Relaxed structures from a DFT study of gaseous SiH2(NEtMe); name: (ethylmethylamido)dihydridosilicon

They can include metastable forms and fragments. An ion may have rearranged or come apart. Learned potentials proposed many of the starting structures.

The neutral form of SiH2(NEtMe) (3 C, 10 H, 1 N and 1 Si atoms, doublet), relaxed in ωB97X-D3(BJ):
15
pbc="F F F"
Si 0.205 -1.895 -0.964
H 1.288 -2.603 -0.212
H 0.447 -1.975 -2.439
C -0.687 0.458 1.684
C 0.561 0.168 0.849
N 0.288 -0.233 -0.525
C -0.258 0.804 -1.382
H -1.341 -0.428 1.723
H -1.271 1.294 1.268
H -0.407 0.728 2.715
H 1.144 -0.636 1.326
H 1.215 1.06 0.829
H 0.404 1.689 -1.378
H -0.324 0.437 -2.417
H -1.267 1.133 -1.075

The cation of SiH2(NEtMe) (3 C, 10 H, 1 N and 1 Si atoms, charge +1, singlet), relaxed in ωB97X-D3(BJ):
15
pbc="F F F"
Si 0.594 -1.434 0.918
H 1.778 -0.933 1.618
H 0.144 -2.825 1.055
C 1.169 1.527 0.343
C -0.048 0.954 -0.356
N -0.303 -0.476 -0.062
C -1.492 -1.013 -0.753
H 2.098 1.018 0.041
H 1.073 1.488 1.44
H 1.275 2.585 0.065
H 0.052 1.038 -1.45
H -0.96 1.502 -0.069
H -2.38 -0.443 -0.444
H -1.643 -2.073 -0.507
H -1.357 -0.914 -1.84

The anion of SiH2(NEtMe) (3 C, 10 H, 1 N and 1 Si atoms, charge -1, singlet), relaxed in ωB97X-D3(BJ):
15
pbc="F F F"
Si 0.448 2.063 -1.043
H -0.215 2.919 0.088
H -0.73 2.268 -2.017
C 0.928 -1.78 0.307
C 0.913 -0.25 0.413
N -0.036 0.396 -0.467
C -1.401 0.217 -0.028
H 1.149 -2.084 -0.729
H -0.042 -2.222 0.589
H 1.697 -2.215 0.972
H 1.917 0.132 0.161
H 0.737 0.028 1.482
H -1.691 -0.852 0.041
H -1.59 0.677 0.973
H -2.084 0.702 -0.74
